Computed properties of SrCu3S3O (Pm)

This crystal was modelled from SrCu3O4 (Cmmm; itself a constructed crystal) by replacing 75% of the O by S in an ordered pattern.

Our DFT code relaxed the cell in r2SCAN, with our DFT code's soft PAW datasets, plane waves to 500 eV, Gaussian smearing of 0.1 eV. A copy was also relaxed with the hybrid HSE06 (our DFT code) and PBEsol (our DFT code).

Computing times, on virtual CPUs of a shared AMD EPYC server
Method | k-points | One run
r2SCAN (our DFT code) | 7×7×10 | 3.8 min on 1 CPU
r2SCAN (GPAW) | 7×7×10 | not given
PBEsol (our DFT code) | 7×7×10 | 2.3 min on 1 CPU
r2SCAN+D3(BJ)-ATM (our DFT code) | 7×7×10 | 2.2 min on 1 CPU
HSE06 (our DFT code) | 6×6×8 | 1.9 min on 6 CPUs
PBEsol+DMFT (w2dynamics) | 8×6×6 | not given
One run is the wall time to compute the 8-atom cell from scratch, at fixed geometry with those k-points, plus any analysis of its bands, orbitals and charges, which differs between methods. DMFT's k-points and times are for primitive cells, which can have fewer atoms, and one run covers its bands and all the iterations of its loop.

A machine-learned potential finds that this structure, once disturbed, distorts and gains at least 34 meV per atom. The formation energy's elemental references include the S8 molecule. HSE06 tends to make a metal's bands too wide and its moments too large, so a GGA is often nearer to measurement. The density of states is a broadened average over interpolated bands, and can be 20% or more from the value at the Fermi level itself.

data_SrCu3S3O
_symmetry_space_group_name_H-M 'Pm'
_symmetry_Int_Tables_number 6
_cell_length_a 6.198
_cell_length_b 4.041
_cell_length_c 6.936
_cell_angle_alpha 90
_cell_angle_beta 116.29
_cell_angle_gamma 90
loop_
_atom_site_label
_atom_site_fract_x
_atom_site_fract_y
_atom_site_fract_z
S1 0.3719 0.5 0.2347
O1 0.6317 0.5 0.7511
S2 0.1298 0.5 0.7506
S3 0.8867 0.5 0.2805
Cu1 0.5227 0.5 0.986
Cu2 0.2871 0.5 0.5179
Cu3 0.7365 0.5 0.5196
Sr1 0.9336 0 0.9596

At 0 K, r2SCAN finds no imaginary vibration at the zone centre, though PBEsol finds almost no stiffness against one strain.

Property | r2SCAN | HSE06 | PBEsol
Formation energy (eV/atom) | −0.773 | −0.652 | −0.663
Volume per atom (Å³) | 19.46 | 19.76 | 18.92
Density of states within 0.4 eV of E_F (states/eV per atom) | 0.31 | 0.22 | 0.35

It has no band gap in r2SCAN, and the states at the Fermi level are mainly S p and Cu d. It has none in HSE06 either. The hybrid HSE06 in the program VASP has no result, as it failed a test of convergence. Dynamical mean-field theory (PBEsol+DMFT in w2dynamics; U = 9.4 eV and J = 0.98 eV on Cu d; a static U of 8 eV on O p and 3 eV on S p) describes the paramagnet at 600 K. Such results depend on U and J, and some true Mott insulators stay metals. The paramagnet is a Fermi liquid. It has a mass enhancement of 1.0 and no large unscreened d moment.